Relaxed crystal structures

Mg6In2N (P4/mmm), relaxed in PBEsol:
{"group": "P4/mmm", "cell": {"a": 4.409, "c": 8.768}, "sites": [["Mg", "2e", 0, 0.5, 0.5], ["Mg", "2f", 0, 0.5, 0], ["Mg", "2g", 0, 0, 0.2415], ["In", "2h", 0.5, 0.5, 0.2637], ["N", "1a", 0, 0, 0]]}
